Relaxed crystal structures

CoPd2ZrO6 (P63/mcm), relaxed in r2SCAN+U:
{"group": "P6_3/mcm", "cell": {"a": 5.225, "c": 10.443}, "sites": [["Co", "2b", 0, 0, 0], ["Pd", "4d", "1/3", "2/3", 0], ["Zr", "2a", 0, 0, 0.25], ["O", "12k", 0.2931, 0, 0.1089]]}

CoPd2ZrO6 (Imma), relaxed in r2SCAN+U:
{"group": "Imma", "cell": {"a": 10.006, "b": 6.104, "c": 7.759}, "sites": [["Pd", "4a", 0, 0, 0], ["Pd", "4b", 0, 0, 0.5], ["Co", "4c", 0.25, 0.25, 0.25], ["Zr", "4d", 0.25, 0.25, 0.75], ["O", "8i", 0.3636, 0.25, -0.0098], ["O", "16j", 0.137, 0.0184, 0.179]]}

CoPd2ZrO6 (Imma), relaxed in r2SCAN+U:
{"group": "Imma", "cell": {"a": 9.906, "b": 6.622, "c": 6.94}, "sites": [["Pd", "4a", 0, 0, 0], ["Zr", "4b", 0, 0, 0.5], ["Co", "4c", 0.25, 0.25, 0.25], ["Pd", "4d", 0.25, 0.25, 0.75], ["O", "8i", 0.3615, 0.25, -0.0023], ["O", "16j", 0.1261, -0.0048, 0.2195]]}

CoPd2ZrO6 (P-1), relaxed in r2SCAN+U:
{"group": "P-1", "cell": {"a": 6.118, "b": 6.345, "c": 6.184, "alpha": 74.95, "beta": 100.05, "gamma": 89.18}, "sites": [["Pd", "1a", 0, 0, 0], ["Pd", "1c", 0, 0.5, 0], ["Pd", "2i", 0.4988, 0.2539, 0.0002], ["Zr", "2i", 0.2496, 0.1244, 0.5387], ["Co", "2i", 0.2635, 0.6179, 0.5224], ["O", "2i", 0.2958, 0.0225, 0.9212], ["O", "2i", 0.2946, 0.5241, 0.9177], ["O", "2i", 0.08, 0.9196, 0.348], ["O", "2i", 0.0948, 0.4126, 0.343], ["O", "2i", 0.5134, 0.1621, 0.3359], ["O", "2i", 0.5204, 0.6684, 0.3328]]}

CoPd2ZrO6 (Cm), relaxed in r2SCAN+U:
{"group": "Cm", "cell": {"a": 11.896, "b": 3.234, "c": 6.082, "beta": 100.95}, "sites": [["Co", "2a", 0, 0, 0], ["Pd", "2a", 0.2429, 0, 0.7367], ["Pd", "2a", 0.7333, 0, 0.2323], ["Zr", "2a", 0.4717, 0, 0.4849], ["O", "2a", 0.07, 0, 0.6268], ["O", "2a", 0.1963, 0, 0.0286], ["O", "2a", 0.277, 0, 0.4357], ["O", "2a", 0.4181, 0, 0.8093], ["O", "2a", 0.5674, 0, 0.2153], ["O", "2a", 0.9035, 0, 0.2643]]}

CoPd2ZrO6 (P-1), relaxed in r2SCAN+U:
{"group": "P-1", "cell": {"a": 6.931, "b": 6.33, "c": 6.18, "alpha": 74.95, "beta": 92.33, "gamma": 62.45}, "sites": [["Pd", "1a", 0, 0, 0], ["Pd", "1c", 0, 0.5, 0], ["Pd", "1d", 0.5, 0, 0], ["Pd", "1e", 0.5, 0.5, 0], ["Zr", "2i", 0.2475, 1.0005, 0.5386], ["Co", "2i", 0.2691, 0.4871, 0.5222], ["O", "2i", 0.2961, 0.874, 0.924], ["O", "2i", 0.2929, 0.3758, 0.9147], ["O", "2i", 0.0774, 0.883, 0.3468], ["O", "2i", 0.102, 0.3651, 0.3435], ["O", "2i", 0.5081, 0.9174, 0.3316], ["O", "2i", 0.5276, 0.397, 0.3374]]}

CoPd2ZrO6 (C2/c), relaxed in r2SCAN+U:
{"group": "C2/c", "cell": {"a": 11.131, "b": 7.002, "c": 12.434, "beta": 108.63}, "sites": [["Pd", "4a", 0, 0, 0], ["Pd", "4b", 0, 0.5, 0], ["Pd", "4c", 0.25, 0.25, 0], ["Pd", "4d", 0.25, 0.25, 0.5], ["Co", "4e", 0, 0.7449, 0.25], ["Co", "4e", 0, 0.2638, 0.25], ["Zr", "8f", 0.2488, -0.005, 0.2701], ["O", "8f", 0.9409, 0.2401, 0.0374], ["O", "8f", 0.1927, 0.4926, 0.0396], ["O", "8f", 0.0636, 0.9771, 0.172], ["O", "8f", 0.2939, 0.2171, 0.1681], ["O", "8f", 0.0497, 0.5155, 0.1688], ["O", "8f", 0.3006, 0.7708, 0.1705]]}

CoPd2ZrO6 (P-1), relaxed in r2SCAN+U:
{"group": "P-1", "cell": {"a": 6.231, "b": 6.067, "c": 6.177, "alpha": 75.42, "beta": 102.66, "gamma": 89.29}, "sites": [["Pd", "1a", 0, 0, 0], ["Pd", "1c", 0, 0.5, 0], ["Co", "2i", 0.4976, 0.2594, 0.0047], ["Zr", "2i", 0.254, 0.1145, 0.5655], ["Pd", "2i", 0.2761, 0.624, 0.5169], ["O", "2i", 0.2997, 0.0173, 0.933], ["O", "2i", 0.2992, 0.5186, 0.9412], ["O", "2i", 0.0788, 0.9185, 0.3489], ["O", "2i", 0.0996, 0.4171, 0.3452], ["O", "2i", 0.5111, 0.1703, 0.3309], ["O", "2i", 0.5241, 0.6621, 0.3126]]}

CoPd2ZrO6 (Pmc21), relaxed in r2SCAN+U:
{"group": "Pmc2_1", "cell": {"a": 3.224, "b": 6.101, "c": 11.723}, "sites": [["Pd", "2a", 0, 0.8406, 0], ["Pd", "2b", 0.5, 0.3371, -0.0071], ["Zr", "2a", 0, 0.4998, 0.2282], ["Co", "2b", 0.5, 1.014, 0.252], ["O", "2a", 0, 0.5267, 0.0345], ["O", "2a", 0, 0.1483, 0.9602], ["O", "2a", 0, 0.8449, 0.1772], ["O", "2a", 0, 0.8034, 0.8285], ["O", "2b", 0.5, 0.3043, 0.1592], ["O", "2b", 0.5, 0.3963, 0.8247]]}

CoPd2ZrO6 (Cmmm), relaxed in r2SCAN+U:
{"group": "Cmmm", "cell": {"a": 9.939, "b": 14.202, "c": 3.274}, "sites": [["Pd", "4i", 0, 0.1095, 0], ["Zr", "4i", 0, 0.3794, 0], ["Pd", "4f", 0.25, 0.25, 0.5], ["Co", "4h", 0.2544, 0, 0.5], ["O", "4g", 0.1297, 0, 0], ["O", "4g", 0.3819, 0, 0], ["O", "8p", 0.1305, 0.2176, 0], ["O", "8q", 0.1368, 0.3638, 0.5]]}

CoPd2ZrO6 (C2/m), relaxed in r2SCAN+U:
{"group": "C2/m", "cell": {"a": 23.218, "b": 3.236, "c": 6.104, "beta": 93.49}, "sites": [["Pd", "2a", 0, 0, 0], ["Pd", "2d", 0, 0.5, 0.5], ["Pd", "4i", 0.6251, 0, 0.8773], ["Co", "4i", 0.1172, 0, 0.3868], ["Zr", "4i", 0.7359, 0, 0.2557], ["O", "4i", 0.5505, 0, 0.9868], ["O", "4i", 0.0228, 0, 0.3191], ["O", "4i", 0.5903, 0, 0.5648], ["O", "4i", 0.6482, 0, 0.1969], ["O", "4i", 0.7169, 0, 0.8686], ["O", "4i", 0.2072, 0, 0.4583]]}

CoPd2ZrO6 (P2/m), relaxed in r2SCAN+U:
{"group": "P2/m", "cell": {"a": 6.06, "b": 3.296, "c": 6.109, "beta": 109.69}, "sites": [["Co", "1a", 0, 0, 0], ["Pd", "1f", 0, 0.5, 0.5], ["Pd", "1g", 0.5, 0, 0.5], ["Zr", "1e", 0.5, 0.5, 0], ["O", "2m", 0.3797, 0, 0.1531], ["O", "2n", 0.11, 0.5, 0.8479], ["O", "2n", 0.339, 0.5, 0.5751]]}

CoPd2HfO6 (P-1), relaxed in r2SCAN+U:
{"group": "P-1", "cell": {"a": 6.088, "b": 6.347, "c": 6.171, "alpha": 74.91, "beta": 100.02, "gamma": 89.38}, "sites": [["Pd", "1a", 0, 0, 0], ["Pd", "1c", 0, 0.5, 0], ["Pd", "2i", 0.4983, 0.2537, -0.0002], ["Hf", "2i", 0.251, 0.1229, 0.5384], ["Co", "2i", 0.2612, 0.6172, 0.5226], ["O", "2i", 0.2958, 0.0223, 0.9185], ["O", "2i", 0.2949, 0.5242, 0.9162], ["O", "2i", 0.0789, 0.9206, 0.3491], ["O", "2i", 0.0944, 0.4099, 0.3444], ["O", "2i", 0.5118, 0.1601, 0.3363], ["O", "2i", 0.5212, 0.6692, 0.3336]]}

CoPd2HfO6 (C2/m), relaxed in r2SCAN+U:
{"group": "C2/m", "cell": {"a": 23.213, "b": 3.22, "c": 6.093, "beta": 93.38}, "sites": [["Pd", "2a", 0, 0, 0], ["Pd", "2d", 0, 0.5, 0.5], ["Pd", "4i", 0.6254, 0, 0.8766], ["Co", "4i", 0.1175, 0, 0.3858], ["Hf", "4i", 0.7361, 0, 0.2566], ["O", "4i", 0.5507, 0, 0.9868], ["O", "4i", 0.0229, 0, 0.3188], ["O", "4i", 0.5904, 0, 0.5642], ["O", "4i", 0.649, 0, 0.1958], ["O", "4i", 0.7177, 0, 0.8686], ["O", "4i", 0.2076, 0, 0.4587]]}

CoPd2ZrO6 (P1), relaxed in r2SCAN+U:
{"group": "P1", "cell": {"a": 6.166, "b": 6.21, "c": 6.175, "alpha": 75.16, "beta": 101.22, "gamma": 89.01}, "sites": [["Pd", "1a", 0, 0, 0], ["Pd", "1a", 0.0045, 0.504, -0.0089], ["Pd", "1a", 0.5004, 0.2636, -0.0037], ["Co", "1a", 0.5051, 0.7511, 0.9901], ["Zr", "1a", 0.2482, 0.118, 0.5477], ["Zr", "1a", 0.742, 0.8792, 0.4468], ["Co", "1a", 0.2634, 0.6231, 0.5209], ["Pd", "1a", 0.7288, 0.3825, 0.483], ["O", "1a", 0.298, 0.0144, 0.9254], ["O", "1a", 0.7026, 0.9739, 0.0726], ["O", "1a", 0.2997, 0.5411, 0.9141], ["O", "1a", 0.706, 0.4971, 0.0528], ["O", "1a", 0.0784, 0.9197, 0.35], ["O", "1a", 0.9192, 0.0862, 0.6508], ["O", "1a", 0.1031, 0.4138, 0.335], ["O", "1a", 0.9125, 0.5842, 0.6467], ["O", "1a", 0.5216, 0.1788, 0.3347], ["O", "1a", 0.4972, 0.8452, 0.665], ["O", "1a", 0.5202, 0.6663, 0.3157], ["O", "1a", 0.4707, 0.34, 0.6678]]}

CoPd2ZrO6 (P-1), relaxed in r2SCAN:
{"group": "P-1", "cell": {"a": 6.132, "b": 6.327, "c": 6.159, "alpha": 74.94, "beta": 100.25, "gamma": 89.13}, "sites": [["Pd", "1a", 0, 0, 0], ["Pd", "1c", 0, 0.5, 0], ["Pd", "2i", 0.4993, 0.2541, 0.0001], ["Zr", "2i", 0.2489, 0.125, 0.5378], ["Co", "2i", 0.268, 0.6167, 0.526], ["O", "2i", 0.2946, 0.0236, 0.9183], ["O", "2i", 0.2924, 0.5259, 0.9105], ["O", "2i", 0.0832, 0.9146, 0.3517], ["O", "2i", 0.1014, 0.4182, 0.3444], ["O", "2i", 0.5119, 0.1628, 0.3362], ["O", "2i", 0.5169, 0.6673, 0.3337]]}

CoPd2ZrO6 (P1), relaxed in r2SCAN:
{"group": "P1", "cell": {"a": 6.159, "b": 6.183, "c": 6.172, "alpha": 75.24, "beta": 101.26, "gamma": 89.07}, "sites": [["Pd", "1a", 0, 0, 0], ["Pd", "1a", 0.0047, 0.5084, -0.0078], ["Pd", "1a", 0.5, 0.2654, -0.0034], ["Co", "1a", 0.5046, 0.7531, 0.991], ["Zr", "1a", 0.248, 0.1193, 0.5478], ["Zr", "1a", 0.7416, 0.8794, 0.4467], ["Co", "1a", 0.2604, 0.6236, 0.5252], ["Pd", "1a", 0.7275, 0.3839, 0.4828], ["O", "1a", 0.2981, 0.0151, 0.9246], ["O", "1a", 0.702, 0.9738, 0.0728], ["O", "1a", 0.2998, 0.5452, 0.9136], ["O", "1a", 0.7057, 0.5011, 0.0548], ["O", "1a", 0.0792, 0.9191, 0.3504], ["O", "1a", 0.9191, 0.087, 0.6502], ["O", "1a", 0.1042, 0.4185, 0.3369], ["O", "1a", 0.9147, 0.5854, 0.6468], ["O", "1a", 0.5199, 0.1788, 0.3355], ["O", "1a", 0.4973, 0.8442, 0.667], ["O", "1a", 0.5154, 0.6689, 0.3139], ["O", "1a", 0.4691, 0.3464, 0.6671]]}

CoPd2ZrO6 (P1), relaxed in r2SCAN+U:
{"group": "P1", "cell": {"a": 6.127, "b": 6.951, "c": 11.263, "alpha": 95.15, "beta": 96.45, "gamma": 107}, "sites": [["Co", "1a", 0, 0, 0], ["Co", "1a", 0.0002, 0.262, 0.2504], ["Co", "1a", 0.4592, 0.6183, 0.3696], ["Co", "1a", 0.5471, 0.6383, 0.8728], ["Pd", "1a", 0.0011, 0.5031, 0.9982], ["Pd", "1a", 0.0061, 0.7455, 0.7437], ["Pd", "1a", 0.0181, 0.2477, 0.7403], ["Pd", "1a", 0.4964, 0.8614, 0.6247], ["Pd", "1a", 0.5109, 0.3971, 0.6164], ["Pd", "1a", 0.992, 0.0068, 0.4969], ["Pd", "1a", 0.9966, 0.7621, 0.2508], ["Pd", "1a", 0.9996, 0.5104, 0.494], ["Zr", "1a", 0.4477, 0.3734, 0.1244], ["Zr", "1a", 0.4692, 0.1161, 0.8649], ["Zr", "1a", 0.5356, 0.1419, 0.3791], ["Zr", "1a", 0.5503, 0.8951, 0.1197], ["O", "1a", 0.0666, 0.7924, 0.5747], ["O", "1a", 0.0815, 0.5426, 0.3246], ["O", "1a", 0.0818, 0.3025, 0.0942], ["O", "1a", 0.0942, 0.0338, 0.8241], ["O", "1a", 0.321, 0.2969, 0.2893], ["O", "1a", 0.3354, 0.5801, 0.5325], ["O", "1a", 0.3389, 0.1183, 0.5219], ["O", "1a", 0.3407, 0.0633, 0.0354], ["O", "1a", 0.3471, 0.8031, 0.7765], ["O", "1a", 0.3486, 0.8831, 0.2626], ["O", "1a", 0.3582, 0.6109, 0.0208], ["O", "1a", 0.3661, 0.3561, 0.7673], ["O", "1a", 0.6432, 0.6504, 0.2251], ["O", "1a", 0.6426, 0.9036, 0.4726], ["O", "1a", 0.6492, 0.3833, 0.9798], ["O", "1a", 0.6576, 0.4523, 0.4627], ["O", "1a", 0.6661, 0.9548, 0.9559], ["O", "1a", 0.6693, 0.6801, 0.7059], ["O", "1a", 0.6719, 0.1334, 0.7237], ["O", "1a", 0.6737, 0.2165, 0.2136], ["O", "1a", 0.9125, 0.9832, 0.1779], ["O", "1a", 0.9188, 0.2213, 0.4107], ["O", "1a", 0.921, 0.7063, 0.9087], ["O", "1a", 0.9376, 0.4618, 0.6626]]}
